Relaxed surfaces of Cs2K2Ni3F10 (I4/mmm)

Miller indices refer to the conventional cell with roughly a = 4.0 Å, c = 30.6 Å. A slab's termination, or an adsorbate's site, needn't be the most stable one. Unless it was free, the lattice is the bulk crystal's, which may come from another functional.

A (001) slab (4 Cs, 20 F, 4 K and 6 Ni atoms), relaxed in r2SCAN+rVV10:
34
Lattice="5.7285 0 0 0 5.7286 0 0 0 28.6696" pbc="T T F"
Cs 0 0 8.184
Cs 2.864 2.864 8.184
F 2.864 0 8.407
F 0 2.864 8.407
Ni 2.864 0 10.388
F 1.432 1.432 10.422
F 4.296 1.432 10.422
Ni 0 2.864 10.388
F 1.432 4.296 10.422
F 4.296 4.296 10.422
K 0 0 12.377
F 2.864 0 12.364
F 0 2.864 12.364
K 2.864 2.864 12.377
Ni 2.864 0 14.335
F 1.432 1.432 14.335
F 4.296 1.432 14.335
Ni 0 2.864 14.335
F 1.432 4.296 14.335
F 4.296 4.296 14.335
K 0 0 16.293
F 2.864 0 16.306
F 0 2.864 16.306
K 2.864 2.864 16.293
F 1.432 1.432 18.248
F 4.296 1.432 18.248
F 1.432 4.296 18.248
F 4.296 4.296 18.248
Ni 2.864 0 18.281
Ni 0 2.864 18.281
F 2.864 0 20.263
F 0 2.864 20.263
Cs 0 0 20.485
Cs 2.864 2.864 20.485

A (110) slab (8 Cs, 40 F, 8 K and 12 Ni atoms), relaxed in r2SCAN+rVV10:
68
Lattice="5.7286 0 0 -2.8643 15.2245 0 0 0 27.837" pbc="T T F"
F 4.366 3.836 8.416
F 1.502 11.388 8.416
F 1.255 0 8.595
Cs -0.032 6.127 9.273
Cs 2.833 9.098 9.273
F 2.814 5.879 9.539
F -0.051 9.345 9.539
K -0.023 1.97 9.654
Ni 2.999 3.933 9.72
Ni 0.135 11.291 9.72
K 2.841 13.254 9.654
Ni 2.692 0 9.807
F 2.846 1.963 9.756
F -0.019 13.261 9.756
F 1.389 3.936 10.939
F -1.475 11.289 10.939
F 4.359 0 10.954
F 4.276 3.936 11.198
F 1.412 11.289 11.198
F 1.506 0 11.345
F 0.041 5.975 12.38
F 2.905 9.249 12.38
Ni 5.667 0 12.529
F -0.008 1.998 12.523
K 2.858 2.016 12.539
Ni 0.05 3.996 12.486
Cs 2.895 6.205 12.453
Cs 0.031 9.02 12.453
Ni 2.915 11.228 12.486
K -0.007 13.208 12.539
F 2.856 13.226 12.523
F 4.129 0 13.789
F 1.527 3.987 13.855
F -1.337 11.237 13.855
F 1.265 0 14.048
F 4.391 3.987 13.982
F 1.527 11.237 13.982
Ni 2.803 0 15.307
K -0.007 2.016 15.298
F 2.856 1.998 15.314
F -0.008 13.226 15.314
K 2.858 13.208 15.298
Ni 2.915 3.996 15.351
Cs 0.03 6.205 15.384
Cs 2.895 9.02 15.384
Ni 0.05 11.228 15.351
F 2.905 5.976 15.456
F 0.041 9.249 15.456
F 4.37 0 16.491
F 1.412 3.936 16.639
F -1.453 11.289 16.639
F 1.495 0 16.883
F 4.253 3.936 16.898
F 1.389 11.288 16.898
Ni 5.557 0 18.03
F -0.018 1.963 18.08
Ni 0.135 3.933 18.118
Ni 2.999 11.291 18.118
F 2.846 13.261 18.08
K 2.841 1.97 18.183
K -0.023 13.254 18.183
F -0.051 5.879 18.299
F 2.814 9.345 18.299
Cs 2.833 6.127 18.566
Cs -0.032 9.097 18.566
F 4.12 0 19.241
F 1.502 3.836 19.421
F -1.362 11.388 19.421

A (101) slab (12 Cs, 60 F, 12 K and 18 Ni atoms), relaxed in r2SCAN+rVV10 with the first 36 atoms held:
102
Lattice="8.1014 0 0 -2.0254 15.3586 0 0 0 28.426" pbc="T T F"
Cs 0 7.932 12.205
Cs 4.051 7.932 12.205
F 2.026 10.147 12.5
F 6.076 10.147 12.5
K 0 12.081 12.757
K 4.051 12.081 12.757
F 2.026 14.023 13.016
F 6.076 14.023 13.016
K 2.026 0.607 13.274
K 6.076 0.607 13.274
F 0 2.54 13.531
F 4.051 2.54 13.531
Cs 2.026 4.756 13.826
Cs 6.076 4.756 13.826
F 2.026 7.875 14.241
F 6.076 7.875 14.241
Ni 2.026 9.846 14.503
Ni 6.076 9.846 14.503
F 0 9.88 14.508
F 4.051 9.88 14.508
F 2.026 11.803 14.763
F 6.076 11.803 14.763
F 0 13.756 15.023
Ni 2.026 13.756 15.023
F 4.051 13.756 15.023
Ni 6.076 13.756 15.023
F 0 0.351 15.283
F 4.051 0.351 15.283
Ni 0 2.307 15.543
F 2.026 2.273 15.539
Ni 4.051 2.307 15.543
F 6.076 2.273 15.539
F 0 4.279 15.806
F 4.051 4.279 15.806
Cs 0 7.398 16.221
Cs 4.051 7.398 16.221
Cs 0 8.912 8.017
F 1.942 10.837 8.546
F 6.16 10.837 8.546
K 4.051 12.48 8.95
K 0 12.635 9.012
F 2.017 14.57 9.091
F 6.085 14.57 9.091
K 6.077 1.044 9.479
K 2.025 1.062 9.488
F 0.002 3.049 9.519
F 4.05 3.043 9.521
Cs 2.037 5.183 9.654
Cs 6.065 5.179 9.652
F 1.95 8.335 10.1
F 6.152 8.336 10.1
Ni 2.039 10.327 10.454
Ni 6.063 10.327 10.454
F 0 10.389 10.53
F 4.051 10.369 10.535
F 2.035 12.311 10.833
F 6.067 12.312 10.833
Ni 2.031 14.275 11.04
Ni 6.071 14.276 11.04
F 0 14.295 11.085
F 4.051 14.281 11.062
F -0.003 0.896 11.321
F 4.054 0.894 11.322
F 2.026 2.848 11.518
F 6.076 2.847 11.515
Ni -0.001 2.866 11.515
Ni 4.052 2.862 11.517
F 0 4.869 11.661
F 4.051 4.865 11.667
F 1.998 9.597 16.501
F 6.104 9.599 16.501
K -0.001 11.551 16.776
K 4.052 11.554 16.767
F 2.025 13.472 16.981
F 6.077 13.474 16.98
K 2.022 0.081 17.305
K 6.08 0.082 17.305
F 0 2.011 17.519
F 4.051 1.974 17.517
Cs 2.082 4.209 18.028
Cs 6.02 4.209 18.028
Ni 2.035 9.363 18.449
F 1.971 7.433 18.503
F 6.131 7.438 18.504
F 4.051 9.361 18.476
Ni 6.067 9.368 18.45
F 0 9.325 18.634
F 2.029 11.276 18.752
F 6.073 11.283 18.752
Ni 2.026 13.22 18.912
Ni 6.076 13.233 18.913
F -0.001 13.201 18.954
F 4.052 13.206 18.951
F 2.024 15.114 19.265
F 6.077 15.137 19.252
Ni 0.001 1.734 19.472
F 2.012 1.663 19.513
Ni 4.051 1.692 19.483
F 6.091 1.662 19.513
F 0 3.617 19.939
F 4.051 3.514 19.958
Cs -0.001 6.554 20.425

A (101) slab (12 Cs, 60 F, 12 K and 18 Ni atoms), relaxed in r2SCAN+rVV10 with the first 36 atoms held:
102
Lattice="8.1014 0 0 -2.0254 15.3586 0 0 0 28.426" pbc="T T F"
K 0 12.081 12.205
K 4.051 12.081 12.205
F 2.026 14.023 12.464
F 6.076 14.023 12.464
K 2.026 0.607 12.722
K 6.076 0.607 12.722
F 0 2.54 12.979
F 4.051 2.54 12.979
Cs 2.026 4.756 13.274
Cs 6.076 4.756 13.274
F 2.026 7.875 13.689
F 6.076 7.875 13.689
Ni 2.026 9.846 13.951
Ni 6.076 9.846 13.951
F 0 9.88 13.956
F 4.051 9.88 13.956
F 2.026 11.803 14.211
F 6.076 11.803 14.211
F 0 13.756 14.471
Ni 2.026 13.756 14.471
F 4.051 13.756 14.471
Ni 6.076 13.756 14.471
F 0 0.351 14.731
F 4.051 0.351 14.731
Ni 0 2.307 14.991
F 2.026 2.273 14.987
Ni 4.051 2.307 14.991
F 6.076 2.273 14.987
F 0 4.279 15.254
F 4.051 4.279 15.254
Cs 0 7.398 15.669
Cs 4.051 7.398 15.669
F 2.026 9.613 15.963
F 6.076 9.613 15.963
K 0 11.547 16.221
K 4.051 11.547 16.221
K 0 12.83 8.436
F -1.884 14.652 8.56
F 1.884 14.652 8.56
K 6.076 0.946 8.887
K 2.025 1.115 8.956
F 0.006 3.044 8.971
F 4.045 3.042 8.97
Cs 6.075 5.139 9.032
Cs 2.027 5.175 9.053
F 2.041 8.468 9.534
F 6.061 8.471 9.533
F 0 10.434 9.787
Ni 2.046 10.324 10.01
Ni 6.055 10.325 10.01
F 4.05 10.404 9.986
F 1.961 12.268 10.175
F 6.14 12.269 10.175
Ni 2.041 14.267 10.471
F 4.051 14.28 10.545
Ni 6.061 14.268 10.471
F 0 14.279 10.582
F -0.01 0.889 10.798
F 4.061 0.888 10.798
F 6.076 2.844 10.955
Ni -0.005 2.863 10.96
F 2.025 2.861 10.979
Ni 4.056 2.862 10.96
F -0.005 4.877 11.098
F 4.056 4.873 11.098
Cs -0.002 7.927 11.527
Cs 4.053 7.909 11.554
F 1.994 10.135 11.963
F 6.108 10.136 11.963
F 1.986 13.501 16.439
F 6.116 13.501 16.439
K 2.025 0.112 16.747
K 6.077 0.12 16.734
F 0.001 2.001 16.973
F 4.05 1.993 16.974
Cs 2.043 4.224 17.436
Cs 6.059 4.225 17.436
F 2.051 7.309 17.821
F 6.051 7.31 17.821
F 0 9.333 17.892
Ni 2.035 9.317 17.995
F 4.051 9.338 17.959
Ni 6.067 9.318 17.995
F 1.969 11.339 18.237
F 6.133 11.341 18.237
F 4.051 13.249 18.378
Ni 2.048 13.279 18.36
Ni 6.055 13.281 18.36
F 0 13.2 18.569
F 2.03 15.166 18.735
F 6.072 15.17 18.731
Ni -0.001 1.773 18.933
Ni 4.052 1.765 18.937
F 2.023 1.698 18.982
F 6.079 1.703 18.98
F 0.001 3.634 19.399
F 4.05 3.613 19.411
Cs 0 6.832 19.82
F 1.851 9.057 19.949
F 6.251 9.057 19.949
Cs 4.051 7.252 20.011
K 0 10.872 19.989

A (101) slab (12 Cs, 60 F, 12 K and 18 Ni atoms), relaxed in r2SCAN+rVV10:
102
Lattice="8.1014 0 0 -2.0254 15.3586 0 0 0 28.426" pbc="T T F"
F 6.076 15.301 8.339
F 4.051 3.53 8.625
K 1.892 1.615 8.664
K 6.21 1.615 8.664
F 0 3.553 8.673
Cs 2.029 5.741 8.73
Cs 6.073 5.745 8.732
F 2.027 8.983 9.325
F 6.075 8.991 9.322
F 0.009 10.91 9.751
Ni 2.026 10.851 9.808
F 4.042 10.91 9.753
Ni 6.076 10.864 9.794
F 2.025 12.806 10.036
F 6.076 12.788 10.035
Ni 6.076 14.758 10.189
F 4.051 1.341 10.322
F 0.057 14.827 10.262
F 3.994 14.826 10.262
Ni 2.025 14.712 10.354
F 0 1.413 10.591
F 2.03 3.367 10.649
Ni 4.051 3.363 10.608
F 6.072 3.367 10.649
Ni 0 3.404 10.667
F 0.001 5.409 10.762
F 4.05 5.37 10.753
Cs 0 8.447 11.308
Cs 4.051 8.443 11.305
F 2.027 10.629 11.774
F 6.075 10.62 11.766
K -0.033 12.57 11.946
K 4.084 12.57 11.946
F 6.076 14.5 12.216
F 2.026 14.575 12.273
K 1.995 1.147 12.492
K 6.106 1.147 12.492
F 4.05 3.087 12.624
F 0.001 3.178 12.673
Cs 2.036 5.322 12.937
Cs 6.066 5.321 12.938
F 2.027 8.374 13.482
F 6.074 8.352 13.466
Ni 6.076 10.32 13.748
Ni 2.026 10.341 13.762
F 0.001 10.367 13.758
F 4.05 10.366 13.758
F 2.026 12.316 13.979
F 6.076 12.3 14.012
F 0 14.29 14.213
Ni 2.025 14.29 14.213
F 4.051 14.29 14.213
Ni 6.076 14.29 14.213
F 0 0.922 14.414
F 4.051 0.906 14.447
Ni 0 2.901 14.678
F 2.026 2.856 14.668
Ni 4.051 2.881 14.664
F 6.076 2.855 14.668
F 4.049 4.848 14.944
F 0.002 4.87 14.96
Cs 0.011 7.901 15.488
Cs 4.04 7.9 15.489
F 6.075 10.043 15.753
F 2.026 10.135 15.802
K -0.03 12.075 15.934
K 4.081 12.075 15.934
F 2.025 14.006 16.153
F 6.076 14.081 16.21
K 1.992 0.652 16.48
K 6.11 0.652 16.48
F 0.001 2.602 16.66
F 4.05 2.593 16.652
Cs 2.026 4.779 17.121
Cs 6.076 4.775 17.118
F 6.075 7.813 17.664
F 2.026 7.852 17.673
Ni 6.076 9.817 17.759
F 0.005 9.855 17.777
Ni 2.025 9.859 17.818
F 4.046 9.855 17.777
F 6.076 11.809 17.835
F 2.025 11.881 18.104
Ni 2.025 13.869 18.072
F 0.057 13.754 18.164
F 3.994 13.754 18.164
Ni 6.076 13.822 18.237
F 0 0.434 18.391
F 4.051 0.416 18.39
Ni 0 2.358 18.632
Ni 4.051 2.371 18.618
F 2.034 2.312 18.673
F 6.068 2.312 18.675
F 0.001 4.231 19.104
F 4.05 4.239 19.101
Cs 0.004 7.477 19.694
Cs 4.047 7.481 19.696
F 2.025 9.692 19.801
F 6.076 9.669 19.753
K -0.133 11.607 19.762
K 4.184 11.607 19.762
F 6.076 13.279 20.087

A (310) slab (20 Cs, 100 F, 20 K and 30 Ni atoms), relaxed in r2SCAN+rVV10 with the first 62 atoms held:
170
Lattice="12.8094 0 0 -6.4047 15.2245 0 0 0 29.1895" pbc="T T F"
Ni 6.405 0 12.673
K 0 1.959 12.673
F 6.405 1.971 12.673
Ni 6.405 3.944 12.673
F 6.405 5.933 12.673
Cs 0 6.145 12.673
Cs 6.405 9.08 12.673
F 0 9.291 12.673
Ni 0 11.28 12.673
F 0 13.254 12.673
K 6.405 13.265 12.673
F 1.922 0 13.314
F 8.326 0 13.314
F 1.922 3.91 13.314
F 8.326 3.91 13.314
F -4.483 11.315 13.314
F 1.922 11.315 13.314
Ni 10.248 0 13.954
K 3.843 1.959 13.954
F 10.248 1.971 13.954
Ni 10.248 3.944 13.954
F 10.248 5.933 13.954
Cs 3.843 6.145 13.954
Cs -2.562 9.08 13.954
F 3.843 9.291 13.954
Ni 3.843 11.28 13.954
K -2.562 13.265 13.954
F 3.843 13.254 13.954
F 5.764 0 14.595
F 12.169 0 14.595
F -0.64 3.91 14.595
F 5.764 3.91 14.595
F -0.64 11.315 14.595
F 5.764 11.315 14.595
Ni 1.281 0 15.235
F 1.281 1.971 15.235
K 7.686 1.959 15.235
Ni 1.281 3.944 15.235
F 1.281 5.933 15.235
Cs 7.686 6.145 15.235
Cs 1.281 9.08 15.235
F 7.686 9.291 15.235
Ni 7.686 11.28 15.235
F -5.124 13.254 15.235
K 1.281 13.265 15.235
F 3.203 0 15.876
F 9.607 0 15.876
F 3.203 3.91 15.876
F 9.607 3.91 15.876
F -3.202 11.315 15.876
F 3.203 11.315 15.876
Ni 5.124 0 16.516
F 5.124 1.971 16.516
K 11.529 1.959 16.516
Ni 5.124 3.944 16.516
F 5.124 5.933 16.516
Cs -1.281 6.145 16.516
Cs 5.124 9.08 16.516
F -1.281 9.291 16.516
Ni -1.281 11.28 16.516
F -1.281 13.254 16.516
K 5.124 13.265 16.516
F 5.993 3.82 8.233
F -0.412 11.404 8.233
F 12.506 0 8.405
Cs 1.354 6.213 8.644
Cs 7.759 9.011 8.644
F 7.823 5.868 8.745
F 1.418 9.356 8.745
F 7.745 1.867 8.861
Ni 7.745 3.911 8.919
Ni 1.34 11.314 8.919
F 1.341 13.358 8.861
Ni 7.938 0 9.067
K 1.357 1.842 9.066
K -5.047 13.382 9.066
F 3.037 3.919 9.466
F 9.644 3.853 9.496
F -3.368 11.305 9.466
F 3.24 11.371 9.496
F 3.23 0 9.568
F 9.722 0 9.637
Cs 5.134 5.976 9.814
Cs -1.271 9.249 9.814
F -1.189 5.855 9.873
F 5.215 9.369 9.873
Ni 11.633 0 10.125
K 5.057 2.079 10.058
K -1.348 13.145 10.058
F 11.633 2.014 10.187
Ni -1.339 3.945 10.196
Ni 5.065 11.279 10.196
F 5.228 13.211 10.187
F 6.952 0 10.725
F 0.601 3.959 10.677
F 7.005 11.266 10.677
F 7.102 3.889 10.8
F 0.698 11.335 10.8
F 0.684 0 10.905
F 2.536 5.989 11.285
Cs 9.015 6.171 11.302
Cs 2.611 9.053 11.302
F -3.868 9.236 11.285
Ni 2.616 0 11.443
F 2.569 1.997 11.449
K 9.02 1.973 11.439
Ni 2.543 3.985 11.365
Ni -3.861 11.24 11.365
F -3.836 13.227 11.449
K 2.615 13.251 11.439
F 4.486 3.946 11.996
F -1.918 11.278 11.996
F 4.51 0 12.074
F 10.911 0 12.058
F 10.896 3.936 12.064
F 4.491 11.289 12.064
F 0.646 0 17.093
F 7.042 0 17.158
F 0.636 3.933 17.163
F 7.02 3.937 17.169
F 0.615 11.287 17.169
F 7.041 11.292 17.163
K 2.511 1.979 17.747
F 8.971 1.982 17.736
K -3.894 13.245 17.747
F 2.566 13.242 17.736
Ni 8.991 0 17.774
Ni 8.938 3.981 17.802
Ni 2.534 11.243 17.802
F 8.962 5.991 17.905
Cs 2.515 6.164 17.91
Cs 8.92 9.061 17.91
F 2.557 9.234 17.905
F 4.421 0 18.351
F 10.857 3.934 18.363
F 4.452 11.291 18.363
F 10.951 0 18.46
F 4.539 3.894 18.485
F -1.865 11.33 18.485
Ni 0.088 0 18.942
F -0.06 1.925 19.011
F 6.345 13.299 19.011
K 6.502 1.828 19.115
Ni -0.081 3.957 19.12
F -0.1 5.978 19.141
F 6.305 9.247 19.141
Ni 6.324 11.268 19.12
K 0.097 13.397 19.115
Cs 6.424 6.119 19.233
Cs 0.02 9.106 19.233
F 1.927 0 19.631
F 8.488 0 19.652
F 1.832 3.901 19.654
F 8.321 3.895 19.694
F -4.573 11.323 19.654
F 1.916 11.329 19.694
K 10.204 2.044 20.123
K 3.799 13.18 20.123
Ni 3.82 0 20.208
Ni 3.629 3.87 20.21
Ni -2.776 11.355 20.21
F 3.799 1.993 20.33
F -2.605 13.231 20.33
F 3.933 5.665 20.62
Cs 10.278 5.987 20.631
Cs 3.873 9.237 20.631
F -2.471 9.559 20.62
F 5.583 0 20.835
F -0.896 3.825 20.875
F 5.509 11.4 20.875

A (112) slab (8 Cs, 40 F, 8 K and 12 Ni atoms), relaxed in r2SCAN+rVV10 with the first 28 atoms held:
68
Lattice="5.7285 0 0 0 15.4916 0 0 0 29.0855" pbc="T T F"
Ni 0 5.995 12.406
F 1.432 13.503 12.451
F 4.296 13.503 12.451
K 2.864 4.044 12.773
F 0 4.055 12.771
Ni 0 2.118 13.135
F 0 0.182 13.5
K 2.864 0.193 13.498
F 1.432 6.226 13.82
F 4.296 6.226 13.82
Ni 0 13.734 13.865
F 0 11.779 14.232
Cs 2.864 11.571 14.271
F 1.432 2.383 14.543
F 4.296 2.383 14.543
Cs 0 8.687 14.814
F 2.864 8.479 14.853
Ni 2.864 6.524 15.221
F 1.432 14.032 15.266
F 4.296 14.032 15.266
K 0 4.573 15.588
F 2.864 4.585 15.586
Ni 2.864 2.648 15.95
K 0 0.723 16.312
F 2.864 0.711 16.315
F 1.432 6.755 16.635
F 4.296 6.755 16.635
Ni 2.864 14.263 16.68
F 4.369 5.049 8.413
Cs 5.665 7.451 8.802
F 2.777 7.241 9.121
F 1.334 1.356 9.222
Ni 2.988 5.406 9.67
F 1.463 13.021 9.777
K 0.013 3.48 9.959
F 2.848 3.493 10.071
Ni 2.758 1.577 10.431
K 0.114 15.12 10.656
F 3.058 15.138 10.689
F 1.382 5.65 10.911
F 4.272 5.697 11.11
Ni 2.803 13.223 11.1
Cs 0.089 11.045 11.215
F 2.985 11.291 11.34
F 4.365 1.832 11.637
F 1.498 1.828 11.893
F 0.003 7.937 11.931
Cs 2.858 8.182 11.885
F 4.362 2.857 17.201
Cs 0.013 12.076 17.197
F 2.874 12.324 17.158
F 1.493 2.984 17.441
F 5.612 8.965 17.765
Cs 2.782 9.212 17.873
Ni 0.086 7.037 17.989
F 4.342 14.596 17.975
F 1.505 14.596 18.17
F 5.681 5.112 18.325
K 2.84 5.135 18.43
Ni 5.605 3.182 18.659
F 0.183 1.293 19.087
K 2.958 1.277 19.121
F 1.43 7.219 19.315
Ni 5.651 14.853 19.414
F 4.173 3.419 19.855
F 0.108 13.007 19.943
Cs 2.954 12.808 20.289
F 4.278 15.192 20.68

A (114) slab (8 Cs, 40 F, 8 K and 12 Ni atoms), relaxed in r2SCAN+rVV10 with the first 30 atoms held:
68
Lattice="5.7286 0 0 -2.8643 16.2665 0 0 0 29.8569" pbc="T T F"
F 0 7.361 12.894
K 2.864 7.372 12.898
F 2.864 15.768 12.997
Cs 0 15.966 13.071
F 1.432 5.042 13.552
F 4.296 5.042 13.552
Ni 0 9.206 13.588
F -1.432 13.369 13.625
F 1.432 13.369 13.625
Cs 0 2.446 14.105
F 2.864 2.644 14.179
K 2.864 11.039 14.278
F 0 11.05 14.282
Ni 2.864 4.505 14.88
F -1.432 8.701 14.928
F 1.432 8.701 14.928
Ni 0 12.897 14.977
K 0 6.363 15.579
F 2.864 6.352 15.575
F 0 14.759 15.678
Cs 2.864 14.957 15.752
F 1.432 4.033 16.232
F 4.296 4.033 16.232
Ni 2.864 8.197 16.269
F -1.432 12.361 16.305
F 1.432 12.361 16.305
Cs 2.864 1.437 16.786
F 0 1.635 16.86
K 0 10.031 16.959
F 2.864 10.042 16.963
F 4.318 7.105 8.42
Cs -0.106 4.64 8.456
F 2.742 4.84 8.768
Ni 2.934 6.572 9.602
F -1.379 10.654 9.87
K -0.126 8.415 10.224
F 2.685 8.417 10.278
F 1.354 6.108 10.781
F 4.233 6.067 10.983
Ni 2.929 10.221 11.02
F -1.407 14.372 11.123
Cs 2.827 3.455 11.308
F -0.026 3.711 11.412
K -0.123 12.103 11.57
F 2.687 12.102 11.605
Ni -0.002 5.512 12.185
F 1.341 9.787 12.175
Ni 2.954 13.916 12.349
F -1.516 9.679 12.396
Ni 0.09 3.487 17.508
F 1.348 7.724 17.461
F 4.206 7.616 17.682
Ni 2.863 11.89 17.672
F -0.178 5.3 18.252
K 2.742 5.3 18.287
F 2.839 13.692 18.446
Cs -0.037 13.947 18.55
F 1.458 3.03 18.734
Ni 0.065 7.182 18.837
F 1.369 11.335 18.874
F -1.51 11.294 19.075
F -0.18 8.986 19.578
K 2.738 8.988 19.633
F 1.486 6.749 19.986
Ni 0.07 10.831 20.255
F -0.122 12.562 21.088
F 1.453 10.297 21.438
Cs 2.758 12.762 21.402

A (312) slab (20 Cs, 100 F, 20 K and 30 Ni atoms, net moment 0.4 μB), relaxed in r2SCAN+rVV10 with the first 64 atoms held:
170
Lattice="12.8095 0 0 -2.5619 15.2783 0 0 0 29.5951" pbc="T T F"
F 8.966 6.879 12.488
Cs 2.562 7.09 12.47
Ni 8.966 4.897 12.655
F -1.922 12.295 12.675
F 4.483 12.295 12.675
K 2.562 2.919 12.821
F 8.966 2.93 12.82
Ni 8.966 0.967 12.985
K 0 14.293 13.15
F 6.405 14.281 13.151
F 4.483 4.916 13.296
F 10.888 4.916 13.296
Ni 6.405 12.314 13.316
Cs 0 10.122 13.5
F 6.405 10.332 13.483
F 4.483 1.02 13.624
F 10.888 1.02 13.624
Cs 6.405 7.197 13.747
F 0 6.986 13.764
Ni 0 5.004 13.931
F 1.921 12.402 13.951
F 8.326 12.402 13.951
F 0 3.038 14.096
K 6.405 3.026 14.097
Ni 0 1.074 14.262
K 3.843 14.4 14.426
F 10.247 14.388 14.427
F 1.921 5.024 14.572
F 8.326 5.024 14.572
Ni 10.247 12.422 14.592
Cs 3.843 10.229 14.777
F 10.247 10.44 14.759
F 1.921 1.128 14.9
F 8.326 1.128 14.9
F 3.843 7.094 15.041
Cs 10.247 7.304 15.023
Ni 3.843 5.112 15.207
F -0.641 12.51 15.228
F 5.764 12.51 15.228
F 3.843 3.145 15.373
K 10.247 3.134 15.374
Ni 3.843 1.181 15.538
F 1.281 14.496 15.703
K 7.685 14.507 15.702
F -0.641 5.131 15.849
F 5.764 5.131 15.849
Ni 1.281 12.529 15.869
F 1.281 10.547 16.036
Cs 7.685 10.336 16.053
F 5.764 1.235 16.176
F 12.169 1.235 16.176
F 7.685 7.201 16.317
Cs 1.281 7.412 16.299
Ni 7.685 5.219 16.484
F 3.202 12.617 16.504
F 9.607 12.617 16.504
F 7.685 3.253 16.649
K 1.281 3.241 16.65
Ni 7.685 1.289 16.815
K -1.281 14.615 16.979
F 5.124 14.603 16.98
F 3.202 5.239 17.125
F 9.607 5.239 17.125
Ni 5.124 12.637 17.145
Cs 10.358 9.887 8.13
F 8.588 4.335 8.219
F 10.321 6.48 8.582
F 2.216 0.656 8.75
Ni 10.307 4.57 8.925
F -0.505 11.883 8.916
F 5.962 12.117 8.877
F 10.361 2.538 9.059
K 3.905 2.563 9.21
F 7.725 14.105 9.347
Ni 10.503 0.7 9.405
Cs 7.496 6.639 9.411
F 7.856 10.15 9.42
F 5.672 4.473 9.549
F -0.606 4.594 9.518
Cs 1.38 9.843 9.494
K 1.186 13.976 9.46
Ni 7.707 12.11 9.564
F 5.779 0.703 9.891
F 1.315 6.638 9.88
F 12.279 0.714 9.996
F 9.625 12.102 10.077
K 7.607 2.817 10.204
Ni 1.246 4.746 10.212
F 3.082 12.079 10.153
F 1.355 2.791 10.354
Ni 1.385 0.778 10.457
K 4.991 13.979 10.522
Cs 5.147 10.004 10.595
Ni -1.25 12.098 10.716
F -1.191 14.082 10.748
F 3.152 4.707 10.781
F 9.642 4.684 10.793
F -1.26 10.071 10.825
F 9.509 0.813 11.056
Cs 11.524 7.027 11.056
F 3.232 0.835 11.231
F 5.154 6.81 11.216
Ni 5.105 4.831 11.35
F 7.097 12.203 11.449
F 0.626 12.118 11.476
K 11.597 2.86 11.556
Ni 5.163 0.861 11.737
F 5.124 2.844 11.657
K 9.077 14.149 11.877
F 2.553 14.16 11.945
F 7.053 4.827 12.04
Ni 2.555 12.174 12.026
F 0.625 4.826 12.078
Cs 8.964 9.97 12.104
F 2.593 10.164 12.182
F 0.665 0.939 12.401
F 7.064 0.905 12.421
F 3.213 1.292 17.444
Cs -1.325 10.461 17.35
F 9.603 1.355 17.475
F 5.133 10.667 17.495
Cs 5.102 7.541 17.56
Ni 11.503 5.361 17.742
F 11.506 7.37 17.706
K 5.088 3.341 17.822
F 7.018 12.725 17.8
F 0.642 12.78 17.788
F 11.566 3.374 17.889
Ni 11.554 1.402 18.052
K 2.57 14.713 18.146
F 8.992 14.707 18.187
F 0.621 5.391 18.372
F 7.117 5.355 18.45
Ni 8.94 12.711 18.432
F 6.967 1.423 18.654
Cs 2.51 10.548 18.672
F 8.928 10.725 18.667
F 0.714 1.446 18.798
Cs 8.94 7.616 18.939
F 2.518 7.481 19.012
Ni 2.488 5.443 19.064
F -1.931 12.861 19.094
F 4.517 12.885 19.115
K 9.057 3.325 19.21
F 2.504 3.42 19.207
Ni 2.64 1.466 19.275
K 6.468 14.962 19.501
Ni -0.044 12.815 19.616
F 4.362 5.521 19.733
F 10.879 5.455 19.655
F -0.152 14.823 19.714
F 11.054 1.581 19.94
F 4.468 1.507 19.967
F -0.069 10.929 19.982
Cs 6.539 10.838 20.134
K -0.05 3.667 20.226
Ni 6.228 5.411 20.177
Cs -0.134 7.714 20.262
F 1.767 12.962 20.344
F 8.249 13.073 20.263
F 6.343 3.554 20.422
Ni 6.377 1.56 20.504
F 6.388 7.267 20.546
K 10.034 14.862 20.552
Ni 3.607 12.991 20.824
F 1.746 5.632 20.898
F 3.779 14.875 20.85
F 8.137 1.642 21.133
F 3.875 11.212 21.357
Cs 3.694 7.66 21.604
